Relaxed surfaces of In3GaN4 (Cm)

Miller indices refer to the conventional cell with roughly a = 12.8 Å, b = 3.5 Å, c = 6.1 Å, beta = 118.0°. A slab's termination, or an adsorbate's site, needn't be the most stable one. Unless it was free, the lattice is the bulk crystal's, which may come from another functional.

A (010) slab with O added as an adsorbate (5 Ga, 15 In, 20 N and 1 O atoms), relaxed in r2SCAN with the first 24 atoms held:
41
Lattice="5.9924 0 0 0.0518 11.2032 0 0 0 21.2391" pbc="T T F"
N 3.904 4.879 5.74
N 5.969 7.668 5.924
N 4.069 10.251 5.894
In 5.842 0.028 6.036
In 5.83 5.614 6.015
N 0.05 2.081 6.085
In 4.113 2.867 6.094
Ga 4.332 8.466 6.31
N 2.853 2.049 7.624
Ga 1.002 2.72 7.648
N 1.006 4.708 7.589
In 2.998 5.545 7.564
In 1.107 8.31 7.612
N 1.061 10.431 7.619
In 3.06 11.087 7.583
N 3.194 7.722 7.706
N 0.12 2.163 9.37
In 3.98 2.708 9.37
N 3.959 4.845 9.37
In 5.999 5.479 9.37
N 5.973 7.654 9.37
Ga 4.121 8.342 9.37
N 4.071 10.329 9.37
In 0.074 11.173 9.37
Ga 1.043 2.778 10.975
N 3.197 7.761 11.043
N 2.838 1.988 11.095
N 1.063 4.714 11.061
In 3.041 5.589 11.176
In 1.084 8.279 11.173
N 1.032 10.448 11.172
In 3.068 11.014 11.174
Ga 4.402 8.381 12.463
N 0.015 2.304 12.668
In 3.828 2.907 12.729
In 5.875 0.081 12.795
N 5.986 7.47 12.812
N 4.15 10.204 12.835
In 5.974 5.338 12.853
N 3.911 4.92 12.994
O 0.692 3.178 13.548

A (010) slab with O added as an adsorbate (5 Ga, 15 In, 20 N and 1 O atoms), relaxed in r2SCAN with the first 24 atoms held:
41
Lattice="5.9924 0 0 0.0518 11.2032 0 0 0 21.2391" pbc="T T F"
N 3.904 4.879 5.74
N 5.969 7.668 5.924
N 4.069 10.251 5.894
In 5.842 0.028 6.036
In 5.83 5.614 6.015
N 0.05 2.081 6.085
In 4.113 2.867 6.094
Ga 4.332 8.466 6.31
N 2.853 2.049 7.624
Ga 1.002 2.72 7.648
N 1.006 4.708 7.589
In 2.998 5.545 7.564
In 1.107 8.31 7.612
N 1.061 10.431 7.619
In 3.06 11.087 7.583
N 3.194 7.722 7.706
N 0.12 2.163 9.37
In 3.98 2.708 9.37
N 3.959 4.845 9.37
In 5.999 5.479 9.37
N 5.973 7.654 9.37
Ga 4.121 8.342 9.37
N 4.071 10.329 9.37
In 0.074 11.173 9.37
N 3.164 7.713 11.004
N 2.849 2.053 11.106
Ga 1.002 2.726 11.085
N 1.005 4.701 11.142
N 1.042 10.431 11.137
In 3.031 11.104 11.086
In 2.994 5.537 11.165
In 1.073 8.301 11.168
Ga 4.234 8.283 12.517
In 4.112 2.84 12.648
N 0.068 2.098 12.662
In 5.846 5.567 12.746
N 4.171 10.25 12.689
In 5.982 0.038 12.818
N 5.947 7.623 12.834
N 3.902 4.856 12.983
O 3.336 9.513 13.645

A (010) slab with O added as an adsorbate (5 Ga, 15 In, 20 N and 1 O atoms), relaxed in r2SCAN with the first 24 atoms held:
41
Lattice="5.9924 0 0 0.0518 11.2032 0 0 0 21.2391" pbc="T T F"
N 3.904 4.879 5.74
N 5.969 7.668 5.924
N 4.069 10.251 5.894
In 5.842 0.028 6.036
In 5.83 5.614 6.015
N 0.05 2.081 6.085
In 4.113 2.867 6.094
Ga 4.332 8.466 6.31
N 2.853 2.049 7.624
Ga 1.002 2.72 7.648
N 1.006 4.708 7.589
In 2.998 5.545 7.564
In 1.107 8.31 7.612
N 1.061 10.431 7.619
In 3.06 11.087 7.583
N 3.194 7.722 7.706
N 0.12 2.163 9.37
In 3.98 2.708 9.37
N 3.959 4.845 9.37
In 5.999 5.479 9.37
N 5.973 7.654 9.37
Ga 4.121 8.342 9.37
N 4.071 10.329 9.37
In 0.074 11.173 9.37
N 3.179 7.737 11.013
N 2.844 2.05 11.12
Ga 0.986 2.713 11.085
N 1.009 4.696 11.146
In 2.967 5.595 11.096
In 1.081 8.318 11.143
N 1.05 10.441 11.13
In 3.058 11.071 11.161
Ga 4.286 8.405 12.477
N 5.992 2.099 12.633
In 5.815 0.024 12.709
In 4.021 2.792 12.757
N 5.948 7.653 12.814
N 4.053 10.219 12.849
In 0.083 5.596 12.878
N 3.965 4.923 12.96
O 3.021 5.758 13.525

A (010) slab with S added as an adsorbate (5 Ga, 15 In, 20 N and 1 S atoms), relaxed in r2SCAN with the first 24 atoms held:
41
Lattice="5.9924 0 0 0.0518 11.2032 0 0 0 21.2391" pbc="T T F"
N 3.904 4.879 5.74
N 5.969 7.668 5.924
N 4.069 10.251 5.894
In 5.842 0.028 6.036
In 5.83 5.614 6.015
N 0.05 2.081 6.085
In 4.113 2.867 6.094
Ga 4.332 8.466 6.31
N 2.853 2.049 7.624
Ga 1.002 2.72 7.648
N 1.006 4.708 7.589
In 2.998 5.545 7.564
In 1.107 8.31 7.612
N 1.061 10.431 7.619
In 3.06 11.087 7.583
N 3.194 7.722 7.706
N 0.12 2.163 9.37
In 3.98 2.708 9.37
N 3.959 4.845 9.37
In 5.999 5.479 9.37
N 5.973 7.654 9.37
Ga 4.121 8.342 9.37
N 4.071 10.329 9.37
In 0.074 11.173 9.37
Ga 1.019 2.773 10.986
N 3.2 7.753 11.036
N 2.845 2.008 11.095
N 1.062 4.715 11.071
In 3.056 5.578 11.177
In 1.095 8.274 11.161
N 1.043 10.437 11.154
In 3.065 11.041 11.164
Ga 4.391 8.383 12.455
In 5.839 0.034 12.734
N 5.985 2.197 12.675
In 3.65 2.94 12.847
N 5.999 7.53 12.822
N 4.11 10.203 12.841
In 6.007 5.405 12.879
N 3.965 4.95 12.984
S 0.967 3.029 13.92

A (010) slab with S added as an adsorbate (5 Ga, 15 In, 20 N and 1 S atoms), relaxed in r2SCAN with the first 24 atoms held:
41
Lattice="5.9924 0 0 0.0518 11.2032 0 0 0 21.2391" pbc="T T F"
N 3.904 4.879 5.74
N 5.969 7.668 5.924
N 4.069 10.251 5.894
In 5.842 0.028 6.036
In 5.83 5.614 6.015
N 0.05 2.081 6.085
In 4.113 2.867 6.094
Ga 4.332 8.466 6.31
N 2.853 2.049 7.624
Ga 1.002 2.72 7.648
N 1.006 4.708 7.589
In 2.998 5.545 7.564
In 1.107 8.31 7.612
N 1.061 10.431 7.619
In 3.06 11.087 7.583
N 3.194 7.722 7.706
N 0.12 2.163 9.37
In 3.98 2.708 9.37
N 3.959 4.845 9.37
In 5.999 5.479 9.37
N 5.973 7.654 9.37
Ga 4.121 8.342 9.37
N 4.071 10.329 9.37
In 0.074 11.173 9.37
Ga 1.003 2.741 11.014
N 3.197 7.715 11.034
N 2.842 2.041 11.07
N 1.019 4.707 11.142
In 1.111 8.301 11.122
N 1.082 10.435 11.12
In 3.012 5.536 11.186
In 3.094 11.081 11.176
Ga 4.342 8.447 12.428
N 5.927 2.089 12.546
In 5.809 5.558 12.722
In 3.828 2.79 12.811
N 5.969 7.62 12.794
N 4.128 10.243 12.839
In 6.041 11.063 12.863
N 3.887 4.847 13.017
S 1.049 1.838 13.968

A (010) slab (5 Ga, 15 In and 20 N atoms), relaxed in r2SCAN with the first 24 atoms held:
40
Lattice="5.9924 0 0 0.0518 11.2032 0 0 0 21.2391" pbc="T T F"
N 3.904 4.879 5.74
N 5.969 7.668 5.924
N 4.069 10.251 5.894
In 5.842 0.028 6.036
In 5.83 5.614 6.015
N 0.05 2.081 6.085
In 4.113 2.867 6.094
Ga 4.332 8.466 6.31
N 2.853 2.049 7.624
Ga 1.002 2.72 7.648
N 1.006 4.708 7.589
In 2.998 5.545 7.564
In 1.107 8.31 7.612
N 1.061 10.431 7.619
In 3.06 11.087 7.583
N 3.194 7.722 7.706
N 0.12 2.163 9.37
In 3.98 2.708 9.37
N 3.959 4.845 9.37
In 5.999 5.479 9.37
N 5.973 7.654 9.37
Ga 4.121 8.342 9.37
N 4.071 10.329 9.37
In 0.074 11.173 9.37
N 3.195 7.722 11.032
N 2.856 2.049 11.115
Ga 1.006 2.718 11.093
In 1.109 8.312 11.125
N 1.06 10.433 11.12
N 1.005 4.707 11.15
In 2.996 5.544 11.175
In 3.06 11.087 11.156
Ga 4.333 8.465 12.428
In 4.122 2.868 12.642
In 5.842 0.027 12.705
N 0.056 2.078 12.656
In 5.83 5.614 12.725
N 5.972 7.668 12.813
N 4.069 10.249 12.844
N 3.903 4.878 13

A (010) slab (5 Ga, 15 In and 20 N atoms), relaxed in HSE06+D4 with the first 24 atoms held:
40
Lattice="5.9924 0 0 0.0518 11.2032 0 0 0 21.2391" pbc="T T F"
N 3.904 4.879 5.74
N 5.969 7.668 5.924
N 4.069 10.251 5.894
In 5.842 0.028 6.036
In 5.83 5.614 6.015
N 0.05 2.081 6.085
In 4.113 2.867 6.094
Ga 4.332 8.466 6.31
N 2.853 2.049 7.624
Ga 1.002 2.72 7.648
N 1.006 4.708 7.589
In 2.998 5.545 7.564
In 1.107 8.31 7.612
N 1.061 10.431 7.619
In 3.06 11.087 7.583
N 3.194 7.722 7.706
N 0.12 2.163 9.37
In 3.98 2.708 9.37
N 3.959 4.845 9.37
In 5.999 5.479 9.37
N 5.973 7.654 9.37
Ga 4.121 8.342 9.37
N 4.071 10.329 9.37
In 0.074 11.173 9.37
N 3.18 7.719 11.013
N 2.858 2.046 11.094
Ga 1.012 2.726 11.07
N 1.012 4.714 11.126
In 2.989 5.554 11.144
In 1.113 8.32 11.096
N 1.068 10.431 11.094
In 3.052 11.094 11.125
Ga 4.332 8.474 12.384
In 5.836 0.035 12.643
N 0.045 2.074 12.614
In 4.128 2.873 12.589
In 5.823 5.627 12.661
N 5.965 7.666 12.756
N 4.078 10.26 12.788
N 3.919 4.873 12.935

A (010) slab with O added as an adsorbate (5 Ga, 15 In, 20 N and 1 O atoms), relaxed in HSE06+D4 with the first 24 atoms held:
41
Lattice="5.9924 0 0 0.0518 11.2032 0 0 0 21.2391" pbc="T T F"
N 3.904 4.879 5.74
N 5.969 7.668 5.924
N 4.069 10.251 5.894
In 5.842 0.028 6.036
In 5.83 5.614 6.015
N 0.05 2.081 6.085
In 4.113 2.867 6.094
Ga 4.332 8.466 6.31
N 2.853 2.049 7.624
Ga 1.002 2.72 7.648
N 1.006 4.708 7.589
In 2.998 5.545 7.564
In 1.107 8.31 7.612
N 1.061 10.431 7.619
In 3.06 11.087 7.583
N 3.194 7.722 7.706
N 0.12 2.163 9.37
In 3.98 2.708 9.37
N 3.959 4.845 9.37
In 5.999 5.479 9.37
N 5.973 7.654 9.37
Ga 4.121 8.342 9.37
N 4.071 10.329 9.37
In 0.074 11.173 9.37
Ga 1.045 2.787 10.958
N 1.073 4.719 11.033
N 3.186 7.763 11.023
N 2.837 1.983 11.073
In 3.032 5.603 11.145
In 1.09 8.284 11.146
N 1.043 10.446 11.148
In 3.064 11.019 11.144
Ga 4.409 8.388 12.417
N 5.988 2.296 12.612
In 3.86 2.925 12.644
In 5.868 0.104 12.719
In 5.969 5.34 12.8
N 5.98 7.461 12.75
N 4.172 10.216 12.776
N 3.921 4.915 12.928
O 0.649 3.176 13.51

A (010) slab with O added as an adsorbate (5 Ga, 15 In, 20 N and 1 O atoms), relaxed in HSE06+D4 with the first 24 atoms held:
41
Lattice="5.9924 0 0 0.0518 11.2032 0 0 0 21.2391" pbc="T T F"
N 3.904 4.879 5.74
N 5.969 7.668 5.924
N 4.069 10.251 5.894
In 5.842 0.028 6.036
In 5.83 5.614 6.015
N 0.05 2.081 6.085
In 4.113 2.867 6.094
Ga 4.332 8.466 6.31
N 2.853 2.049 7.624
Ga 1.002 2.72 7.648
N 1.006 4.708 7.589
In 2.998 5.545 7.564
In 1.107 8.31 7.612
N 1.061 10.431 7.619
In 3.06 11.087 7.583
N 3.194 7.722 7.706
N 0.12 2.163 9.37
In 3.98 2.708 9.37
N 3.959 4.845 9.37
In 5.999 5.479 9.37
N 5.973 7.654 9.37
Ga 4.121 8.342 9.37
N 4.071 10.329 9.37
In 0.074 11.173 9.37
N 3.151 7.71 10.984
N 2.854 2.049 11.087
Ga 1.011 2.732 11.063
N 1.012 4.707 11.12
In 2.986 5.547 11.136
In 1.08 8.311 11.135
N 1.054 10.431 11.109
In 3.027 11.109 11.058
Ga 4.232 8.3 12.476
N 0.058 2.086 12.62
In 4.127 2.851 12.592
N 4.175 10.264 12.636
In 5.962 0.044 12.741
In 5.837 5.587 12.683
N 5.94 7.624 12.768
N 3.921 4.851 12.917
O 3.37 9.535 13.61

A (010) slab with S added as an adsorbate (5 Ga, 15 In, 20 N and 1 S atoms), relaxed in HSE06+D4 with the first 24 atoms held:
41
Lattice="5.9924 0 0 0.0518 11.2032 0 0 0 21.2391" pbc="T T F"
N 3.904 4.879 5.74
N 5.969 7.668 5.924
N 4.069 10.251 5.894
In 5.842 0.028 6.036
In 5.83 5.614 6.015
N 0.05 2.081 6.085
In 4.113 2.867 6.094
Ga 4.332 8.466 6.31
N 2.853 2.049 7.624
Ga 1.002 2.72 7.648
N 1.006 4.708 7.589
In 2.998 5.545 7.564
In 1.107 8.31 7.612
N 1.061 10.431 7.619
In 3.06 11.087 7.583
N 3.194 7.722 7.706
N 0.12 2.163 9.37
In 3.98 2.708 9.37
N 3.959 4.845 9.37
In 5.999 5.479 9.37
N 5.973 7.654 9.37
Ga 4.121 8.342 9.37
N 4.071 10.329 9.37
In 0.074 11.173 9.37
Ga 1.024 2.781 10.965
N 1.069 4.72 11.045
N 3.187 7.753 11.017
N 2.844 2.002 11.07
In 3.047 5.59 11.145
In 1.099 8.284 11.132
N 1.049 10.44 11.131
In 3.057 11.045 11.134
Ga 4.392 8.392 12.41
N 5.977 2.194 12.63
In 5.831 0.054 12.671
In 3.678 2.946 12.773
In 5.996 5.414 12.818
N 5.992 7.525 12.762
N 4.124 10.216 12.784
N 3.975 4.94 12.921
S 0.968 3.033 13.857

A (010) slab with CO added as an adsorbate (1 C, 10 Ga, 30 In, 40 N and 1 O atoms), relaxed in r2SCAN with the first 48 atoms held:
82
Lattice="-11.9849 0 0 5.9406 -11.2032 0 0 0 21.2391" pbc="T T F"
N -8.133 -6.324 5.74
N -2.141 -6.324 5.74
N -6.067 -3.535 5.924
N -0.075 -3.535 5.924
N -7.968 -0.952 5.894
N -1.975 -0.952 5.894
In -0.202 -11.175 6.036
In 5.79 -11.175 6.036
In -6.206 -5.589 6.015
In -0.214 -5.589 6.015
N -5.994 -9.122 6.085
N -0.001 -9.122 6.085
In -1.931 -8.336 6.094
In 4.061 -8.336 6.094
Ga -7.705 -2.737 6.31
Ga -1.712 -2.737 6.31
N -3.191 -9.154 7.624
N 2.801 -9.154 7.624
Ga -5.042 -8.483 7.648
Ga 0.95 -8.483 7.648
N -5.038 -6.495 7.589
N 0.954 -6.495 7.589
In -3.047 -5.659 7.564
In 2.946 -5.659 7.564
In -4.937 -2.894 7.612
In 1.055 -2.894 7.612
N -10.976 -0.772 7.619
N -4.984 -0.772 7.619
In -8.977 -0.116 7.583
In -2.985 -0.116 7.583
N -8.843 -3.481 7.706
N -2.85 -3.481 7.706
N -5.924 -9.04 9.37
N 0.069 -9.04 9.37
In -2.064 -8.496 9.37
In 3.928 -8.496 9.37
N -8.078 -6.358 9.37
N -2.085 -6.358 9.37
In -6.037 -5.725 9.37
In -0.045 -5.725 9.37
N -6.064 -3.549 9.37
N -0.071 -3.549 9.37
Ga -7.915 -2.861 9.37
Ga -1.923 -2.861 9.37
N -7.966 -0.874 9.37
N -1.973 -0.874 9.37
In -11.963 -0.03 9.37
In -5.97 -0.03 9.37
N -3.186 -9.161 11.049
Ga -4.944 -8.4 10.952
N -8.847 -3.509 11.032
N -2.868 -3.483 11.011
N 2.795 -9.189 11.128
Ga 0.888 -8.486 11.123
N -5.005 -6.459 11.106
In -4.951 -2.885 11.126
In 1.055 -2.894 11.108
N -4.976 -0.761 11.129
N 0.955 -6.498 11.164
In -3.012 -5.653 11.172
In 2.95 -5.682 11.187
N -11.035 -0.763 11.167
In -2.951 -0.158 11.179
In -9.019 -0.127 11.152
Ga -7.703 -2.756 12.418
Ga -1.758 -2.784 12.423
N -0.128 -9.099 12.648
N -5.854 -8.955 12.647
In 4.032 -8.414 12.64
In -0.232 -11.157 12.693
In -6.166 -5.619 12.716
In -0.235 -5.612 12.741
In -2.131 -8.392 12.785
N -6.072 -3.567 12.806
N -0.086 -3.528 12.812
N -7.974 -0.977 12.81
N -1.989 -1.001 12.873
N -8.068 -6.408 12.982
N -2.163 -6.322 13.006
In -0.005 -0.414 13.104
C -5.093 -9.644 13.489
O -3.936 -9.403 13.884

A (010) slab with CO added as an adsorbate (1 C, 10 Ga, 30 In, 40 N and 1 O atoms), relaxed in r2SCAN with the first 48 atoms held:
82
Lattice="-11.9849 0 0 5.9406 -11.2032 0 0 0 21.2391" pbc="T T F"
N -8.133 -6.324 5.74
N -2.141 -6.324 5.74
N -6.067 -3.535 5.924
N -0.075 -3.535 5.924
N -7.968 -0.952 5.894
N -1.975 -0.952 5.894
In -0.202 -11.175 6.036
In 5.79 -11.175 6.036
In -6.206 -5.589 6.015
In -0.214 -5.589 6.015
N -5.994 -9.122 6.085
N -0.001 -9.122 6.085
In -1.931 -8.336 6.094
In 4.061 -8.336 6.094
Ga -7.705 -2.737 6.31
Ga -1.712 -2.737 6.31
N -3.191 -9.154 7.624
N 2.801 -9.154 7.624
Ga -5.042 -8.483 7.648
Ga 0.95 -8.483 7.648
N -5.038 -6.495 7.589
N 0.954 -6.495 7.589
In -3.047 -5.659 7.564
In 2.946 -5.659 7.564
In -4.937 -2.894 7.612
In 1.055 -2.894 7.612
N -10.976 -0.772 7.619
N -4.984 -0.772 7.619
In -8.977 -0.116 7.583
In -2.985 -0.116 7.583
N -8.843 -3.481 7.706
N -2.85 -3.481 7.706
N -5.924 -9.04 9.37
N 0.069 -9.04 9.37
In -2.064 -8.496 9.37
In 3.928 -8.496 9.37
N -8.078 -6.358 9.37
N -2.085 -6.358 9.37
In -6.037 -5.725 9.37
In -0.045 -5.725 9.37
N -6.064 -3.549 9.37
N -0.071 -3.549 9.37
Ga -7.915 -2.861 9.37
Ga -1.923 -2.861 9.37
N -7.966 -0.874 9.37
N -1.973 -0.874 9.37
In -11.963 -0.03 9.37
In -5.97 -0.03 9.37
Ga 1.067 -8.402 10.889
N -2.852 -3.472 11.023
N -8.834 -3.444 11.044
N -3.22 -9.19 11.111
N 2.806 -9.177 11.109
Ga -5.107 -8.475 11.105
N -5.017 -6.494 11.144
N 0.996 -6.494 11.07
In -4.928 -2.881 11.123
N -10.986 -0.807 11.137
N -4.975 -0.733 11.137
In -3.013 -5.63 11.181
In 2.972 -5.627 11.169
In 1.03 -2.95 11.168
In -8.987 -0.155 11.158
In -2.945 -0.151 11.179
Ga -7.682 -2.717 12.436
Ga -1.659 -2.86 12.455
N -6.112 -9.113 12.641
In 5.774 -11.172 12.71
In -2.157 -8.275 12.671
In -6.192 -5.581 12.707
N -0.069 -9.005 12.797
In 3.904 -8.323 12.781
N -0.072 -3.768 12.795
N -6.046 -3.513 12.819
N -1.93 -1.057 12.834
N -7.916 -0.909 12.849
In -6.054 -0.001 12.784
N -8.118 -6.271 12.987
N -2.128 -6.283 12.999
In -0.026 -5.88 12.959
C 0.743 -8.18 13.533
O 1.809 -8.557 14.037

A (010) slab with CO added as an adsorbate (1 C, 10 Ga, 30 In, 40 N and 1 O atoms), relaxed in r2SCAN with the first 48 atoms held:
82
Lattice="-11.9849 0 0 5.9406 -11.2032 0 0 0 21.2391" pbc="T T F"
N -8.133 -6.324 5.74
N -2.141 -6.324 5.74
N -6.067 -3.535 5.924
N -0.075 -3.535 5.924
N -7.968 -0.952 5.894
N -1.975 -0.952 5.894
In -0.202 -11.175 6.036
In 5.79 -11.175 6.036
In -6.206 -5.589 6.015
In -0.214 -5.589 6.015
N -5.994 -9.122 6.085
N -0.001 -9.122 6.085
In -1.931 -8.336 6.094
In 4.061 -8.336 6.094
Ga -7.705 -2.737 6.31
Ga -1.712 -2.737 6.31
N -3.191 -9.154 7.624
N 2.801 -9.154 7.624
Ga -5.042 -8.483 7.648
Ga 0.95 -8.483 7.648
N -5.038 -6.495 7.589
N 0.954 -6.495 7.589
In -3.047 -5.659 7.564
In 2.946 -5.659 7.564
In -4.937 -2.894 7.612
In 1.055 -2.894 7.612
N -10.976 -0.772 7.619
N -4.984 -0.772 7.619
In -8.977 -0.116 7.583
In -2.985 -0.116 7.583
N -8.843 -3.481 7.706
N -2.85 -3.481 7.706
N -5.924 -9.04 9.37
N 0.069 -9.04 9.37
In -2.064 -8.496 9.37
In 3.928 -8.496 9.37
N -8.078 -6.358 9.37
N -2.085 -6.358 9.37
In -6.037 -5.725 9.37
In -0.045 -5.725 9.37
N -6.064 -3.549 9.37
N -0.071 -3.549 9.37
Ga -7.915 -2.861 9.37
Ga -1.923 -2.861 9.37
N -7.966 -0.874 9.37
N -1.973 -0.874 9.37
In -11.963 -0.03 9.37
In -5.97 -0.03 9.37
N -8.871 -3.485 11.045
N -2.855 -3.494 11.03
In -3.052 -0.01 11.001
N -3.18 -9.169 11.121
N 2.777 -9.096 11.067
Ga -5.026 -8.482 11.089
Ga 0.922 -8.478 11.098
N -5.035 -6.509 11.136
In -4.946 -2.919 11.13
N -10.959 -0.791 11.134
N -4.967 -0.8 11.064
N 0.942 -6.48 11.159
In -3.049 -5.691 11.173
In 2.954 -5.68 11.188
In 1.012 -2.917 11.15
In -8.907 -0.131 11.2
Ga -7.694 -2.755 12.434
N -5.998 -9.097 12.64
In 5.877 -11.14 12.688
N 0.038 -9.192 12.658
In -1.876 -8.393 12.653
In 3.998 -8.446 12.703
In -6.236 -5.674 12.724
In -0.207 -5.589 12.738
Ga -1.934 -2.97 12.664
N -6.091 -3.627 12.771
N -0.162 -3.502 12.841
N -7.833 -0.956 12.837
In -5.902 -0.085 12.854
N -8.161 -6.408 13.009
N -2.121 -6.362 12.987
N -2.145 -0.248 13.036
C -2.859 -1.309 13.444
O -4.048 -1.25 13.84

A (010) slab with CO added as an adsorbate (1 C, 10 Ga, 30 In, 40 N and 1 O atoms), relaxed in r2SCAN with the first 48 atoms held:
82
Lattice="-11.9849 0 0 5.9406 -11.2032 0 0 0 21.2391" pbc="T T F"
N -8.133 -6.324 5.74
N -2.141 -6.324 5.74
N -6.067 -3.535 5.924
N -0.075 -3.535 5.924
N -7.968 -0.952 5.894
N -1.975 -0.952 5.894
In -0.202 -11.175 6.036
In 5.79 -11.175 6.036
In -6.206 -5.589 6.015
In -0.214 -5.589 6.015
N -5.994 -9.122 6.085
N -0.001 -9.122 6.085
In -1.931 -8.336 6.094
In 4.061 -8.336 6.094
Ga -7.705 -2.737 6.31
Ga -1.712 -2.737 6.31
N -3.191 -9.154 7.624
N 2.801 -9.154 7.624
Ga -5.042 -8.483 7.648
Ga 0.95 -8.483 7.648
N -5.038 -6.495 7.589
N 0.954 -6.495 7.589
In -3.047 -5.659 7.564
In 2.946 -5.659 7.564
In -4.937 -2.894 7.612
In 1.055 -2.894 7.612
N -10.976 -0.772 7.619
N -4.984 -0.772 7.619
In -8.977 -0.116 7.583
In -2.985 -0.116 7.583
N -8.843 -3.481 7.706
N -2.85 -3.481 7.706
N -5.924 -9.04 9.37
N 0.069 -9.04 9.37
In -2.064 -8.496 9.37
In 3.928 -8.496 9.37
N -8.078 -6.358 9.37
N -2.085 -6.358 9.37
In -6.037 -5.725 9.37
In -0.045 -5.725 9.37
N -6.064 -3.549 9.37
N -0.071 -3.549 9.37
Ga -7.915 -2.861 9.37
Ga -1.923 -2.861 9.37
N -7.966 -0.874 9.37
N -1.973 -0.874 9.37
In -11.963 -0.03 9.37
In -5.97 -0.03 9.37
Ga -4.93 -8.423 10.909
N -3.189 -9.184 11.037
N -8.836 -3.491 11.03
N -2.86 -3.457 11.033
Ga 0.87 -8.467 11.134
N -5.035 -6.502 11.118
N 0.961 -6.489 11.148
In -4.958 -2.898 11.148
In 1.066 -2.927 11.124
N -10.956 -0.78 11.109
N -4.997 -0.763 11.149
N 2.804 -9.154 11.155
In -3.035 -5.65 11.173
In 2.965 -5.669 11.188
In -8.947 -0.13 11.15
In -2.994 -0.12 11.159
Ga -7.683 -2.782 12.442
Ga -1.709 -2.75 12.425
N -0.222 -9.066 12.628
In -0.244 -11.122 12.714
In 4.047 -8.335 12.695
In -0.248 -5.64 12.718
In -0.056 -0.105 12.747
N -5.798 -9.148 12.805
N -6.058 -3.605 12.825
N -0.079 -3.557 12.804
N -7.967 -0.993 12.838
N -1.937 -0.933 12.846
In -2.273 -8.387 12.86
In -6.11 -5.68 12.867
N -8.101 -6.331 12.985
N -2.176 -6.306 12.996
C -4.876 -8.448 13.566
O -5.152 -7.379 14.129

A (010) slab with CO added as an adsorbate (1 C, 10 Ga, 30 In, 40 N and 1 O atoms), relaxed in r2SCAN with the first 48 atoms held:
82
Lattice="-11.9849 0 0 5.9406 -11.2032 0 0 0 21.2391" pbc="T T F"
N -8.133 -6.324 5.74
N -2.141 -6.324 5.74
N -6.067 -3.535 5.924
N -0.075 -3.535 5.924
N -7.968 -0.952 5.894
N -1.975 -0.952 5.894
In -0.202 -11.175 6.036
In 5.79 -11.175 6.036
In -6.206 -5.589 6.015
In -0.214 -5.589 6.015
N -5.994 -9.122 6.085
N -0.001 -9.122 6.085
In -1.931 -8.336 6.094
In 4.061 -8.336 6.094
Ga -7.705 -2.737 6.31
Ga -1.712 -2.737 6.31
N -3.191 -9.154 7.624
N 2.801 -9.154 7.624
Ga -5.042 -8.483 7.648
Ga 0.95 -8.483 7.648
N -5.038 -6.495 7.589
N 0.954 -6.495 7.589
In -3.047 -5.659 7.564
In 2.946 -5.659 7.564
In -4.937 -2.894 7.612
In 1.055 -2.894 7.612
N -10.976 -0.772 7.619
N -4.984 -0.772 7.619
In -8.977 -0.116 7.583
In -2.985 -0.116 7.583
N -8.843 -3.481 7.706
N -2.85 -3.481 7.706
N -5.924 -9.04 9.37
N 0.069 -9.04 9.37
In -2.064 -8.496 9.37
In 3.928 -8.496 9.37
N -8.078 -6.358 9.37
N -2.085 -6.358 9.37
In -6.037 -5.725 9.37
In -0.045 -5.725 9.37
N -6.064 -3.549 9.37
N -0.071 -3.549 9.37
Ga -7.915 -2.861 9.37
Ga -1.923 -2.861 9.37
N -7.966 -0.874 9.37
N -1.973 -0.874 9.37
In -11.963 -0.03 9.37
In -5.97 -0.03 9.37
In -3.165 -5.585 10.97
N -8.85 -3.46 11.036
N -2.869 -3.469 11.001
N -3.214 -9.159 11.096
Ga -5.069 -8.497 11.075
Ga 0.957 -8.464 11.099
N -5.046 -6.526 11.102
In -4.962 -2.856 11.143
In 1.032 -2.903 11.141
N -10.99 -0.783 11.117
N -4.986 -0.722 11.137
N 2.81 -9.141 11.155
N 0.981 -6.478 11.174
In -8.924 -5.635 11.237
In -8.994 -0.147 11.155
In -2.964 -0.128 11.185
Ga -7.694 -2.741 12.438
N -5.972 -9.186 12.641
Ga -1.852 -2.878 12.615
In -0.222 -11.135 12.707
N -0.089 -9.037 12.662
In -2.054 -8.38 12.654
In 4.133 -8.287 12.655
In -0.172 -5.576 12.731
In -0.196 -0.037 12.709
N -6.066 -3.514 12.812
N -0.095 -3.548 12.816
N -7.972 -0.938 12.846
N -2.011 -1.025 12.878
N -7.892 -6.27 12.995
In -5.85 -5.594 12.956
N -2.283 -6.277 13.056
C -3.24 -5.423 13.581
O -2.956 -4.236 13.852
